Relaxed surfaces of Sc6S7 (P-3)

Miller indices refer to the conventional cell with roughly a = 9.7 Å, c = 17.9 Å. A slab's termination, or an adsorbate's site, needn't be the most stable one. Unless it was free, the lattice is the bulk crystal's, which may come from another functional.

A (2-1-12) slab (126 S and 108 Sc atoms), relaxed in r2SCAN+rVV10 with the first 85 atoms held:
234
Lattice="16.889 0 0 0 20.3985 0 0 0 27.6539" pbc="T T F"
Sc 16.076 2.603 11.546
S 14.074 4.236 11.639
Sc 7.64 12.948 11.616
S 5.63 14.381 11.61
Sc 12.056 5.865 11.732
S 10.06 7.51 11.835
Sc 8.052 9.11 11.926
S 1.568 17.721 11.885
Sc 16.478 19.323 11.861
S 14.455 0.594 12.042
S 6.042 10.817 12.032
Sc 12.468 2.275 12.148
Sc 4.027 12.611 12.236
S 1.957 14.076 12.219
S 10.459 3.896 12.254
Sc 8.444 5.538 12.348
Sc 0 15.737 12.348
S 6.43 7.18 12.442
Sc 4.421 8.801 12.548
S 14.932 17.398 12.477
Sc 12.862 18.864 12.46
S 10.847 0.259 12.664
S 2.434 10.482 12.654
Sc 8.837 1.967 12.77
Sc 0.411 12.152 12.835
S 15.321 13.754 12.811
S 6.829 3.566 12.862
Sc 4.833 5.211 12.964
S 2.815 6.841 13.057
Sc 0.813 8.474 13.15
S 11.259 17.093 13.086
Sc 9.249 18.526 13.081
S 15.665 10.145 13.268
S 7.253 20.322 13.275
Sc 5.234 1.602 13.385
S 3.22 3.234 13.47
Sc 13.666 11.945 13.46
S 11.656 13.37 13.456
Sc 1.202 4.876 13.581
S 16.084 6.514 13.667
S 7.651 16.76 13.712
Sc 5.63 18.182 13.678
Sc 14.074 8.131 13.759
S 12.071 9.804 13.895
S 3.625 20.006 13.854
Sc 1.603 1.289 14.016
Sc 10.093 11.527 13.983
S 16.49 2.904 14.078
S 8.055 13.044 14.116
Sc 14.48 4.53 14.186
S 12.47 6.178 14.284
S 4.005 16.431 14.315
Sc 10.441 7.782 14.365
Sc 2.06 17.958 14.37
S 8.444 9.466 14.485
S 0 19.679 14.493
Sc 14.893 0.963 14.614
Sc 6.384 11.187 14.609
S 12.864 2.568 14.694
S 4.44 12.713 14.663
Sc 10.854 4.216 14.792
S 8.844 5.842 14.9
S 0.389 16.1 14.863
Sc 6.841 7.457 14.963
Sc 15.24 17.617 14.995
S 4.82 9.138 15.124
S 13.262 19.341 15.084
Sc 11.259 0.615 15.219
S 9.249 2.232 15.311
Sc 2.815 10.962 15.3
S 0.793 12.384 15.267
Sc 7.242 3.87 15.398
S 5.224 5.512 15.508
S 13.677 15.775 15.522
Sc 11.667 17.199 15.519
Sc 3.211 7.144 15.594
S 1.191 8.823 15.704
S 9.669 18.999 15.711
Sc 7.632 0.272 15.828
S 5.63 1.905 15.922
Sc 16.085 10.618 15.898
S 14.074 12.051 15.892
Sc 3.611 3.534 16.015
S 1.616 5.18 16.117
Sc 8.033 16.992 16.144
S 1.489 9.778 7.455
S 9.77 20.028 7.508
S 10.422 16.175 7.635
S 5.966 2.882 7.651
Sc 3.363 8.096 7.739
S 14.396 13.001 7.668
S 1.927 6.123 7.835
Sc 7.822 1.11 7.888
Sc 16.285 11.215 7.872
S 14.763 9.345 8.039
Sc 4.021 4.527 8.073
Sc 12.326 14.586 8.07
S 6.96 15.916 8.157
Sc 8.525 17.9 8.21
S 6.351 19.614 8.178
S 2.359 2.615 8.264
Sc 16.856 7.83 8.271
S 10.819 12.646 8.333
S 15.215 5.83 8.408
Sc 4.397 0.954 8.464
Sc 12.879 11.044 8.479
S 11.214 9.09 8.63
Sc 8.89 14.438 8.604
S 3.224 15.356 8.557
Sc 0.392 4.27 8.683
S 2.742 19.522 8.73
S 15.646 2.287 8.872
Sc 13.263 7.514 8.885
S 7.224 12.405 8.919
Sc 0.814 0.656 9.05
S 11.612 5.521 9.04
Sc 9.279 10.735 9.086
Sc 5.271 14.323 9.186
Sc 13.687 3.952 9.251
S 7.622 8.804 9.266
Sc 9.655 7.225 9.446
S 16.063 19.221 9.371
S 12.053 1.977 9.483
Sc 14.098 0.31 9.615
Sc 5.664 10.449 9.617
S 3.667 12.099 9.615
S 8.041 5.233 9.699
Sc 1.736 13.942 9.755
S 16.568 15.327 9.837
Sc 10.058 3.623 9.852
Sc 6.018 6.875 9.91
Sc 2.014 10.123 10.021
S 12.492 18.85 9.963
Sc 10.505 20.326 9.956
S 4.027 8.523 10.053
S 8.442 1.606 10.241
Sc 6.427 3.273 10.236
S 0.027 11.804 10.208
Sc 14.922 13.556 10.26
S 12.873 15.01 10.335
S 4.439 4.907 10.47
Sc 2.427 6.554 10.474
Sc 15.279 9.773 10.631
S 8.857 18.427 10.581
S 0.402 8.168 10.679
Sc 6.771 19.97 10.713
S 4.809 1.27 10.884
Sc 2.835 2.94 10.863
S 13.287 11.459 10.896
Sc 11.252 13.203 11.032
S 9.261 14.702 10.985
S 0.817 4.577 11.089
Sc 15.648 6.181 11.053
S 5.22 18.086 11.23
Sc 3.226 19.511 11.194
S 13.668 7.842 11.285
Sc 11.635 9.448 11.277
S 1.235 0.947 11.489
S 9.641 11.142 11.488
S 10.004 15.382 16.182
S 6.003 18.679 16.245
Sc 16.528 6.775 16.294
S 14.481 8.465 16.277
S 2.012 1.594 16.468
S 10.408 11.761 16.524
Sc 4.034 20.385 16.478
Sc 12.481 10.307 16.552
Sc 0.017 3.231 16.687
S 14.879 4.828 16.667
Sc 8.413 13.389 16.713
Sc 4.401 16.605 16.734
S 6.44 15.087 16.796
Sc 12.871 6.425 16.898
S 10.894 8.129 16.867
S 2.392 18.356 16.887
S 15.262 1.238 17.106
Sc 8.877 9.814 17.093
S 6.856 11.358 17.129
Sc 0.435 20.075 17.085
Sc 13.263 2.881 17.315
S 11.257 4.474 17.306
Sc 9.297 6.09 17.504
S 7.261 7.78 17.517
S 2.84 14.805 17.499
Sc 0.697 16.106 17.49
S 15.681 18.017 17.541
Sc 9.609 2.537 17.711
S 11.636 0.923 17.842
S 3.236 10.941 17.812
Sc 13.634 19.703 17.762
Sc 5.605 5.801 17.913
Sc 13.954 15.737 17.966
S 7.635 4.193 18.054
Sc 1.599 9.109 18.133
Sc 5.253 9.51 18.069
S 12.002 17.74 18.136
Sc 9.992 19.382 18.12
S 3.609 7.433 18.177
Sc 6.024 2.208 18.309
S 16.537 10.623 18.383
S 16.021 14.612 18.399
S 8.079 0.652 18.507
Sc 1.98 5.456 18.514
Sc 10.431 15.628 18.631
S 4.066 3.91 18.716
Sc 14.916 8.798 18.705
Sc 6.418 19.142 18.654
Sc 2.44 1.916 18.861
S 0.063 7.141 18.925
S 8.418 17.455 18.892
S 12.947 10.285 19.004
S 4.479 0.357 19.112
Sc 15.312 5.144 19.069
S 8.741 13.882 19.171
S 12.386 14.452 19.222
S 0.446 3.562 19.339
Sc 11.331 8.421 19.296
Sc 6.764 15.336 19.262
S 4.863 17.254 19.339
Sc 2.818 18.843 19.266
Sc 15.648 1.573 19.52
S 13.41 6.848 19.485
S 9.412 10.001 19.565
S 0.904 0.1 19.696
Sc 11.848 4.971 19.652
Sc 3.336 15.352 19.795
S 13.716 3.266 19.887
Sc 7.925 8.167 19.926
Sc 16.318 18.583 19.865
S 9.803 6.429 20.103
S 1.329 16.919 20.127
S 14.294 19.947 20.24
S 5.755 9.014 20.391
S 5.176 14.089 20.586

A (2-1-12) slab (126 S and 108 Sc atoms), relaxed in r2SCAN+rVV10 with the first 86 atoms held:
234
Lattice="16.889 0 0 0 20.3985 0 0 0 27.6447" pbc="T T F"
Sc 7.64 8.287 11.513
S 5.63 9.72 11.508
S 14.074 19.973 11.537
Sc 12.056 1.204 11.63
S 10.06 2.849 11.732
Sc 8.052 4.449 11.824
S 1.568 13.06 11.783
Sc 16.478 14.662 11.759
S 6.042 6.156 11.93
S 14.455 16.331 11.94
Sc 12.468 18.012 12.046
Sc 4.027 7.95 12.134
S 1.957 9.415 12.117
Sc 8.444 0.877 12.246
Sc 0 11.076 12.246
S 10.459 19.634 12.152
S 6.43 2.519 12.34
Sc 4.421 4.14 12.446
S 14.932 12.737 12.375
Sc 12.862 14.203 12.358
S 2.434 5.821 12.552
S 10.847 15.997 12.561
Sc 0.411 7.491 12.732
S 15.321 9.093 12.709
Sc 8.837 17.704 12.668
S 6.829 19.303 12.759
Sc 4.833 0.55 12.862
S 2.815 2.18 12.955
Sc 0.813 3.813 13.048
S 11.259 12.432 12.984
Sc 9.249 13.865 12.978
S 15.665 5.484 13.165
S 7.253 15.661 13.172
Sc 5.234 17.339 13.283
Sc 13.666 7.284 13.358
S 11.656 8.709 13.354
S 3.22 18.972 13.368
Sc 1.202 0.214 13.478
S 16.084 1.853 13.565
S 7.651 12.099 13.609
Sc 5.63 13.521 13.576
Sc 14.074 3.47 13.657
S 12.071 5.142 13.793
S 3.625 15.345 13.752
Sc 10.093 6.866 13.881
Sc 1.603 17.026 13.913
S 8.055 8.383 14.014
S 16.49 18.641 13.976
Sc 14.48 20.267 14.084
S 12.47 1.517 14.182
S 4.005 11.77 14.213
Sc 10.441 3.121 14.263
Sc 2.06 13.297 14.267
S 8.444 4.804 14.383
S 0 15.018 14.391
Sc 6.384 6.526 14.506
Sc 14.893 16.701 14.511
S 4.44 8.052 14.561
S 12.864 18.305 14.592
Sc 10.854 19.953 14.69
S 8.844 1.181 14.798
S 0.389 11.439 14.76
Sc 6.841 2.796 14.86
Sc 15.24 12.956 14.893
S 4.82 4.477 15.022
S 13.262 14.68 14.981
Sc 11.259 16.353 15.117
Sc 2.815 6.301 15.198
S 0.793 7.723 15.164
S 9.249 17.969 15.209
Sc 7.242 19.608 15.296
S 5.224 0.85 15.406
S 13.677 11.113 15.42
Sc 11.667 12.538 15.416
Sc 3.211 2.483 15.491
S 1.191 4.162 15.601
S 9.669 14.338 15.609
Sc 7.632 16.009 15.726
Sc 16.085 5.957 15.796
S 14.074 7.39 15.79
S 5.63 17.643 15.819
Sc 3.611 19.272 15.912
S 1.616 0.519 16.015
Sc 8.033 12.331 16.042
Sc 16.496 2.118 16.106
S 10.012 10.729 16.065
S 1.358 5.215 7.382
S 9.751 15.365 7.392
S 10.399 11.525 7.534
S 5.927 18.611 7.539
S 14.358 8.369 7.573
S 1.993 1.464 7.773
Sc 16.219 6.584 7.769
Sc 7.807 16.849 7.783
S 14.747 4.68 7.947
Sc 12.3 9.944 7.979
Sc 3.88 20.128 7.985
Sc 0.036 3.183 8.131
S 6.945 11.255 8.063
Sc 8.506 13.241 8.108
S 6.342 14.948 8.081
S 10.804 7.996 8.232
S 2.308 18.27 8.163
S 15.239 1.192 8.313
Sc 12.851 6.395 8.382
Sc 4.386 16.661 8.365
S 11.21 4.428 8.529
Sc 8.877 9.779 8.508
S 3.217 10.688 8.459
S 2.733 14.827 8.646
Sc 0.392 19.997 8.58
S 15.634 18.01 8.719
Sc 13.24 2.85 8.79
S 7.225 7.741 8.82
S 11.613 0.852 8.935
Sc 0.784 16.347 8.947
Sc 9.286 6.074 8.98
S 7.612 4.13 9.136
Sc 5.267 9.655 9.085
Sc 13.702 19.688 9.14
Sc 9.665 2.566 9.342
S 16.039 14.528 9.279
S 12.047 17.717 9.381
Sc 5.671 5.782 9.541
S 3.676 7.431 9.518
Sc 14.088 16.056 9.514
S 8.047 0.568 9.594
Sc 1.728 9.279 9.653
S 16.564 10.667 9.739
S 4.049 3.836 9.807
Sc 10.496 15.675 9.827
Sc 10.06 19.348 9.755
Sc 6.073 2.22 9.943
Sc 2.033 5.447 9.856
S 12.48 14.194 9.866
S 0.02 7.145 10.101
S 8.434 17.343 10.134
Sc 6.424 19.014 10.122
Sc 14.899 8.911 10.17
S 12.857 10.362 10.245
S 4.441 0.259 10.335
Sc 2.427 1.898 10.344
S 0.419 3.521 10.548
Sc 15.267 5.111 10.539
S 8.86 13.772 10.479
Sc 6.774 15.31 10.617
Sc 2.831 18.691 10.743
S 13.279 6.802 10.796
S 4.803 17.007 10.781
Sc 11.246 8.536 10.928
S 9.258 10.043 10.889
Sc 15.673 1.516 10.954
S 0.818 20.311 10.984
S 5.224 13.421 11.129
Sc 3.229 14.84 11.102
S 13.671 3.173 11.182
Sc 11.634 4.791 11.169
S 9.636 6.478 11.387
S 1.22 16.69 11.38
Sc 16.033 18.352 11.358
S 5.999 14.015 16.147
S 14.469 3.807 16.168
S 10.409 7.101 16.422
Sc 4.035 15.728 16.368
S 2.013 17.325 16.366
Sc 12.483 5.64 16.455
S 14.88 0.163 16.562
Sc 8.41 8.729 16.601
Sc 4.391 11.942 16.631
Sc 0.035 18.971 16.588
S 6.435 10.43 16.696
Sc 12.875 1.774 16.776
S 10.891 3.469 16.764
S 2.385 13.701 16.784
Sc 8.88 5.161 16.998
S 6.859 6.702 17.032
Sc 0.423 15.414 16.992
S 15.277 16.99 16.981
Sc 13.257 18.622 17.182
S 11.257 20.229 17.169
Sc 9.289 1.432 17.387
S 7.26 3.121 17.408
S 2.82 10.161 17.412
Sc 0.675 11.474 17.404
S 15.672 13.363 17.436
Sc 13.655 15.025 17.6
S 11.663 16.634 17.595
S 3.227 6.283 17.712
Sc 5.605 1.136 17.816
Sc 9.677 18.28 17.753
Sc 5.246 4.847 17.937
Sc 13.939 11.072 17.866
S 7.642 19.924 17.949
Sc 1.593 4.456 18.032
S 12.011 13.067 18.041
Sc 10.008 14.718 18.048
S 3.599 2.773 18.074
Sc 6.032 17.952 18.204
S 16.515 5.93 18.289
S 16.012 9.965 18.313
Sc 1.999 0.795 18.402
S 8.067 16.374 18.373
Sc 10.428 10.963 18.52
Sc 14.887 4.092 18.602
Sc 6.417 14.481 18.551
S 4.069 19.642 18.612
S 0.05 2.463 18.772
S 8.417 12.794 18.792
Sc 2.418 17.655 18.766
S 12.942 5.594 18.914
Sc 15.307 0.473 18.966
S 4.475 16.096 19.008
S 8.731 9.226 19.065
S 12.373 9.775 19.116
Sc 11.323 3.732 19.197
Sc 6.75 10.673 19.162
S 4.846 12.606 19.238
Sc 2.787 14.194 19.167
S 0.47 19.326 19.244
S 13.359 2.107 19.383
Sc 15.713 17.33 19.387
S 9.414 5.335 19.466
Sc 11.705 0.169 19.563
S 0.893 15.842 19.602
Sc 3.302 10.719 19.706
Sc 7.914 3.511 19.819
Sc 16.259 13.962 19.76
S 13.779 19.013 19.832
Sc 12.303 17.06 19.907
S 9.765 1.762 19.983
S 1.288 12.292 20.031
S 14.172 15.379 20.171
S 5.735 4.338 20.267
S 5.145 9.448 20.487

A (2-1-11) slab (126 S and 108 Sc atoms), relaxed in r2SCAN+rVV10 with the first 119 atoms held:
234
Lattice="16.889 0 0 8.4445 18.5685 0 0 0 30.4688" pbc="T T F"
Sc 8.052 8.182 11.648
S 8.444 0.489 11.708
S 17.694 3.55 11.824
Sc 17.3 11.352 11.83
S 10.06 6.604 11.928
S 19.323 9.685 12.039
Sc 18.949 17.355 11.985
Sc 2.815 1.956 12.107
Sc 12.056 4.98 12.208
S 11.656 12.68 12.154
Sc 4.421 8.025 12.324
S 20.894 15.857 12.284
S 4.818 0.297 12.361
S 14.074 3.373 12.493
Sc 13.666 11.294 12.487
S 6.43 6.423 12.595
S 15.665 9.499 12.715
Sc 15.24 17.168 12.673
Sc 16.076 1.762 12.779
Sc 8.444 4.804 12.882
S 8.055 12.515 12.871
S 17.278 15.661 12.893
S 1.224 0.109 13.05
Sc 17.702 7.845 12.986
Sc 10.093 11.008 13.092
S 10.459 3.185 13.17
S 19.704 6.235 13.272
Sc 11.667 16.882 13.278
Sc 12.468 1.582 13.44
S 12.071 9.311 13.404
S 21.329 12.319 13.48
Sc 4.833 4.628 13.557
S 13.677 15.496 13.61
Sc 14.074 7.652 13.657
S 22.9 18.491 13.725
S 6.829 3.003 13.837
Sc 6.384 10.821 13.779
S 16.084 6.057 13.941
Sc 8.033 16.824 13.934
Sc 8.837 1.426 14.117
S 8.444 9.118 14.056
S 17.682 12.139 14.143
Sc 18.091 4.443 14.234
Sc 10.441 7.453 14.327
S 10.012 15.271 14.326
S 19.291 18.308 14.407
S 3.22 2.821 14.505
Sc 19.704 10.763 14.504
S 12.47 5.873 14.618
Sc 21.306 16.516 14.622
Sc 5.234 1.213 14.799
S 4.82 8.947 14.753
S 14.074 11.958 14.829
Sc 14.48 4.246 14.903
Sc 6.841 7.274 14.984
S 23.376 15.094 14.977
S 15.698 18.122 15.079
S 16.49 2.639 15.174
Sc 16.085 10.565 15.165
Sc 8.444 13.448 15.234
S 8.844 5.688 15.295
Sc 17.693 16.331 15.304
S 18.08 8.774 15.39
Sc 1.603 1.054 15.485
S 10.402 11.802 15.492
Sc 10.854 4.081 15.566
S 19.704 14.938 15.64
Sc 20.1 7.115 15.67
S 12.069 17.949 15.716
Sc 12.472 10.38 15.846
S 12.864 2.455 15.85
S 5.224 5.507 15.963
Sc 14.074 16.134 15.965
Sc 14.893 0.875 16.142
S 14.487 8.588 16.062
S 6.877 11.625 16.142
Sc 7.242 3.884 16.234
S 16.096 14.757 16.326
Sc 16.496 6.902 16.352
S 8.444 17.778 16.413
S 9.249 2.27 16.528
Sc 8.856 10.072 16.535
S 18.505 5.324 16.632
S 10.878 8.405 16.744
Sc 10.505 16.075 16.69
Sc 11.259 0.676 16.812
Sc 3.611 3.7 16.912
S 20.1 11.4 16.859
Sc 12.866 6.745 17.028
S 12.449 14.577 16.989
S 21.707 17.585 17.065
S 5.63 2.093 17.197
Sc 5.222 10.014 17.191
S 14.874 5.143 17.299
S 7.22 8.218 17.419
Sc 23.685 15.888 17.377
Sc 7.632 0.482 17.483
Sc 16.889 3.524 17.587
S 16.5 11.235 17.576
S 8.834 14.381 17.598
Sc 9.257 6.565 17.69
Sc 18.538 9.728 17.796
S 18.113 17.398 17.754
S 2.015 1.905 17.874
S 11.259 4.955 17.976
Sc 20.112 15.602 17.982
Sc 4.023 0.302 18.145
S 20.516 8.031 18.108
S 12.884 11.039 18.185
Sc 13.278 3.348 18.261
S 22.122 14.216 18.314
Sc 5.63 6.372 18.362
S 14.455 17.211 18.429
S 15.273 1.723 18.541
Sc 14.829 9.541 18.484
S 7.64 4.777 18.645
Sc 16.478 15.544 18.638
Sc 0.393 0.146 18.821
S 16.889 7.838 18.761
S 20.207 13.133 6.816
S 7.195 10.497 7.928
Sc 22.044 12.071 7.873
S 16.599 13.692 8.148
S 12.954 13.143 8.246
S 18.855 4.338 8.403
Sc 18.589 12.27 8.408
Sc 16.839 5.885 8.503
S 11.23 7.458 8.477
Sc 9.126 8.92 8.561
S 20.503 10.362 8.765
S 5.912 1.163 8.915
Sc 3.858 2.706 9.024
S 15.175 4.163 9.001
Sc 13.222 5.921 9.059
Sc 14.909 12.117 9.093
S 9.325 13.183 9.096
S 7.59 7.143 9.157
Sc 5.694 8.848 9.197
S 16.929 10.325 9.257
Sc 16.278 18.105 9.521
S 2.289 0.935 9.632
Sc 17.234 2.676 9.583
S 18.287 16.7 9.565
S 11.639 4.029 9.694
Sc 9.671 5.742 9.673
S 4.015 7.066 9.843
Sc 18.894 8.687 9.794
Sc 11.392 12.166 9.77
S 22.519 13.169 9.967
S 13.326 10.191 10.06
Sc 12.81 17.972 10.115
Sc 13.681 2.507 10.235
S 14.796 16.33 10.249
S 15.613 0.782 10.26
Sc 15.324 8.543 10.28
Sc 7.778 11.891 10.311
S 8.049 3.865 10.388
Sc 6.059 5.549 10.357
Sc 16.922 14.76 10.438
S 17.292 6.938 10.662
S 9.682 10.051 10.691
S 18.898 13.075 10.747
Sc 19.299 5.349 10.829
Sc 9.221 17.763 10.778
Sc 10.087 2.365 10.9
Sc 11.682 8.377 10.915
S 11.194 16.255 10.881
S 12.048 0.656 10.966
S 4.421 3.738 11.186
Sc 20.948 11.618 11.16
S 13.68 6.798 11.305
Sc 6.433 2.131 11.352
S 6.071 9.873 11.408
S 15.33 12.913 11.419
Sc 22.506 17.592 11.449
Sc 15.676 5.158 11.48
S 7.589 16.089 11.566
S 9.31 10.803 18.906
Sc 9.662 3.17 19.002
Sc 11.281 9.292 19.022
Sc 18.89 6.218 19.09
S 18.449 13.987 19.054
S 10.816 17.026 19.061
S 11.654 1.536 19.175
S 4.016 4.597 19.283
Sc 12.831 15.287 19.311
S 13.285 7.679 19.505
Sc 15.271 5.988 19.551
S 5.695 10.649 19.59
Sc 22.09 18.526 19.561
Sc 6.063 2.994 19.684
Sc 7.669 9.148 19.685
S 14.881 13.836 19.732
S 24.091 16.849 19.78
S 8.074 1.395 19.945
Sc 16.85 12.145 20.03
Sc 18.457 18.294 20.036
Sc 2.384 2.78 20.109
S 17.297 4.469 20.073
Sc 11.663 5.814 20.229
S 9.699 7.512 20.214
S 18.971 10.585 20.217
Sc 9.111 15.008 20.159
Sc 20.948 8.951 20.345
S 20.455 16.711 20.412
S 11.26 13.733 20.5
S 4.426 1.27 20.62
Sc 14.853 18.221 20.648
Sc 22.392 14.733 20.698
Sc 15.679 2.598 20.792
S 13.752 4.351 20.762
S 6.153 7.402 20.823
Sc 8.096 5.564 20.927
Sc 17.481 8.81 20.941
S 15.477 10.217 20.903
S 16.863 16.621 21.233
S 0.857 1.186 21.309
Sc 12.216 2.535 21.348
Sc 11.196 18.052 21.273
S 10.166 4.089 21.436
Sc 4.561 5.661 21.442
S 7.566 13.707 21.367
Sc 18.867 14.785 21.378
S 19.399 7.193 21.545
S 13.273 16.542 21.703
Sc 24.648 17.986 21.909
S 14.105 0.901 21.991
S 6.36 4.076 22.024
Sc 15.189 14.647 22.071
S 20.825 13.777 22.235
S 17.176 13.222 22.324
S 9.688 16.404 22.536
Sc 11.731 14.834 22.594
S 13.574 13.775 23.652

A (2-1-11) slab (126 S and 108 Sc atoms), relaxed in r2SCAN+rVV10 with the first 131 atoms held:
234
Lattice="16.889 0 0 8.4445 18.5685 0 0 0 31.1852" pbc="T T F"
Sc 8.052 8.182 11.648
S 8.444 0.489 11.708
S 17.694 3.55 11.824
Sc 17.3 11.352 11.83
S 10.06 6.604 11.928
S 19.323 9.685 12.039
Sc 18.949 17.355 11.985
Sc 2.815 1.956 12.107
Sc 12.056 4.98 12.208
S 11.656 12.68 12.154
Sc 4.421 8.025 12.324
S 20.894 15.857 12.284
S 4.818 0.297 12.361
S 14.074 3.373 12.493
Sc 13.666 11.294 12.487
S 6.43 6.423 12.595
S 15.665 9.499 12.715
Sc 15.24 17.168 12.673
Sc 16.076 1.762 12.779
Sc 8.444 4.804 12.882
S 8.055 12.515 12.871
S 17.278 15.661 12.893
S 1.224 0.109 13.05
Sc 17.702 7.845 12.986
Sc 10.093 11.008 13.092
S 10.459 3.185 13.17
S 19.704 6.235 13.272
Sc 11.667 16.882 13.278
Sc 12.468 1.582 13.44
S 12.071 9.311 13.404
S 21.329 12.319 13.48
Sc 4.833 4.628 13.557
S 13.677 15.496 13.61
Sc 14.074 7.652 13.657
S 22.9 18.491 13.725
S 6.829 3.003 13.837
Sc 6.384 10.821 13.779
S 16.084 6.057 13.941
Sc 8.033 16.824 13.934
Sc 8.837 1.426 14.117
S 8.444 9.118 14.056
S 17.682 12.139 14.143
Sc 18.091 4.443 14.234
Sc 10.441 7.453 14.327
S 10.012 15.271 14.326
S 19.291 18.308 14.407
S 3.22 2.821 14.505
Sc 19.704 10.763 14.504
S 12.47 5.873 14.618
Sc 21.306 16.516 14.622
Sc 5.234 1.213 14.799
S 4.82 8.947 14.753
S 14.074 11.958 14.829
Sc 14.48 4.246 14.903
Sc 6.841 7.274 14.984
S 23.376 15.094 14.977
S 15.698 18.122 15.079
S 16.49 2.639 15.174
Sc 16.085 10.565 15.165
Sc 8.444 13.448 15.234
S 8.844 5.688 15.295
Sc 17.693 16.331 15.304
S 18.08 8.774 15.39
Sc 1.603 1.054 15.485
S 10.402 11.802 15.492
Sc 10.854 4.081 15.566
S 19.704 14.938 15.64
Sc 20.1 7.115 15.67
S 12.069 17.949 15.716
Sc 12.472 10.38 15.846
S 12.864 2.455 15.85
S 5.224 5.507 15.963
Sc 14.074 16.134 15.965
Sc 14.893 0.875 16.142
S 14.487 8.588 16.062
S 6.877 11.625 16.142
Sc 7.242 3.884 16.234
S 16.096 14.757 16.326
Sc 16.496 6.902 16.352
S 8.444 17.778 16.413
S 9.249 2.27 16.528
Sc 8.856 10.072 16.535
S 18.505 5.324 16.632
S 10.878 8.405 16.744
Sc 10.505 16.075 16.69
Sc 11.259 0.676 16.812
Sc 3.611 3.7 16.912
S 20.1 11.4 16.859
Sc 12.866 6.745 17.028
S 12.449 14.577 16.989
S 21.707 17.585 17.065
S 5.63 2.093 17.197
Sc 5.222 10.014 17.191
S 14.874 5.143 17.299
S 7.22 8.218 17.419
Sc 23.685 15.888 17.377
Sc 7.632 0.482 17.483
Sc 16.889 3.524 17.587
S 16.5 11.235 17.576
S 8.834 14.381 17.598
Sc 9.257 6.565 17.69
Sc 18.538 9.728 17.796
S 18.113 17.398 17.754
S 2.015 1.905 17.874
S 11.259 4.955 17.976
Sc 20.112 15.602 17.982
Sc 4.023 0.302 18.145
S 20.516 8.031 18.108
S 12.884 11.039 18.185
Sc 13.278 3.348 18.261
S 22.122 14.216 18.314
Sc 5.63 6.372 18.362
S 14.455 17.211 18.429
S 15.273 1.723 18.541
Sc 14.829 9.541 18.484
S 7.64 4.777 18.645
Sc 16.478 15.544 18.638
Sc 0.393 0.146 18.821
S 16.889 7.838 18.761
S 9.238 10.858 18.848
Sc 9.647 3.163 18.939
Sc 18.885 6.173 19.031
S 18.457 13.991 19.031
S 10.847 17.028 19.111
S 11.665 1.541 19.21
Sc 11.259 9.482 19.208
S 4.025 4.593 19.323
Sc 12.862 15.236 19.327
S 13.264 7.667 19.458
S 5.63 10.678 19.533
Sc 22.123 18.501 19.503
S 20.184 13.183 6.875
S 7.184 10.484 7.943
Sc 22.029 12.07 7.892
S 12.916 13.038 8.179
S 16.558 13.741 8.208
Sc 18.558 12.299 8.444
S 11.228 7.396 8.484
Sc 9.123 8.894 8.563
S 20.484 10.37 8.773
S 15.214 4.17 9.031
Sc 13.13 5.745 9.123
Sc 14.875 12.068 9.055
S 9.312 13.187 9.125
S 7.578 7.134 9.176
Sc 5.672 8.837 9.211
S 16.914 10.291 9.23
S 2.339 0.973 9.623
Sc 17.135 2.527 9.661
S 11.576 3.958 9.717
Sc 9.644 5.708 9.692
S 3.985 7.02 9.806
Sc 18.919 8.684 9.826
Sc 11.363 12.134 9.776
S 22.508 13.167 9.983
S 13.329 10.166 10.061
S 14.923 16.533 10.198
Sc 12.736 17.803 10.181
S 15.581 0.753 10.298
Sc 13.646 2.481 10.253
S 8.001 3.8 10.344
Sc 7.76 11.875 10.317
Sc 6.038 5.541 10.357
Sc 15.342 8.591 10.443
S 17.279 6.9 10.498
Sc 16.624 14.688 10.535
S 9.688 10.041 10.686
S 18.842 13.143 10.759
Sc 9.218 17.786 10.777
S 12.002 0.585 10.904
Sc 10.056 2.313 10.922
Sc 11.69 8.353 10.909
S 11.148 16.185 10.9
Sc 19.327 5.39 11.019
S 4.414 3.683 11.062
Sc 20.898 11.639 11.164
S 13.692 6.781 11.285
S 6.059 9.876 11.411
S 15.266 12.877 11.415
Sc 15.676 5.141 11.458
Sc 22.499 17.587 11.454
Sc 6.465 2.17 11.581
S 7.59 16.091 11.565
Sc 15.26 5.971 19.558
Sc 6.055 2.999 19.684
Sc 7.625 9.155 19.682
S 14.892 13.794 19.698
S 24.117 16.844 19.733
S 8.029 1.372 19.843
Sc 16.863 12.119 20.021
Sc 9.258 15.09 20.017
Sc 2.375 2.765 20.117
S 17.296 4.462 20.084
Sc 11.647 5.847 20.219
S 9.716 7.595 20.213
S 18.975 10.554 20.221
Sc 18.448 18.384 20.257
Sc 4.073 8.922 20.357
S 20.462 16.695 20.41
S 11.261 13.703 20.488
S 4.434 1.258 20.632
Sc 14.838 18.152 20.692
Sc 15.667 2.612 20.777
S 13.705 4.353 20.795
S 6.145 7.417 20.845
Sc 22.394 14.833 20.79
Sc 8.07 5.685 20.882
S 15.487 10.183 20.9
Sc 17.499 8.774 20.951
S 7.638 13.561 21.17
S 16.831 16.549 21.186
S 0.827 1.141 21.337
Sc 18.821 14.736 21.345
Sc 11.23 18.048 21.297
S 10.132 4.2 21.419
Sc 12.058 2.444 21.45
Sc 4.618 5.62 21.476
S 19.422 7.145 21.523
S 13.231 16.463 21.772
Sc 24.468 17.899 21.936
S 14.122 1.024 21.957
Sc 8.585 2.402 22.014
S 6.512 3.981 22.106
S 20.796 13.639 22.096
Sc 15.166 14.593 22.055
S 17.183 13.175 22.308
S 9.661 16.392 22.409
Sc 21.03 17.827 22.567
S 10.49 0.758 22.668
Sc 11.607 14.465 22.837
S 22.961 16.266 23.202
Sc 8.108 14.675 23.268
S 13.685 13.567 23.601
S 9.89 13.558 24.327
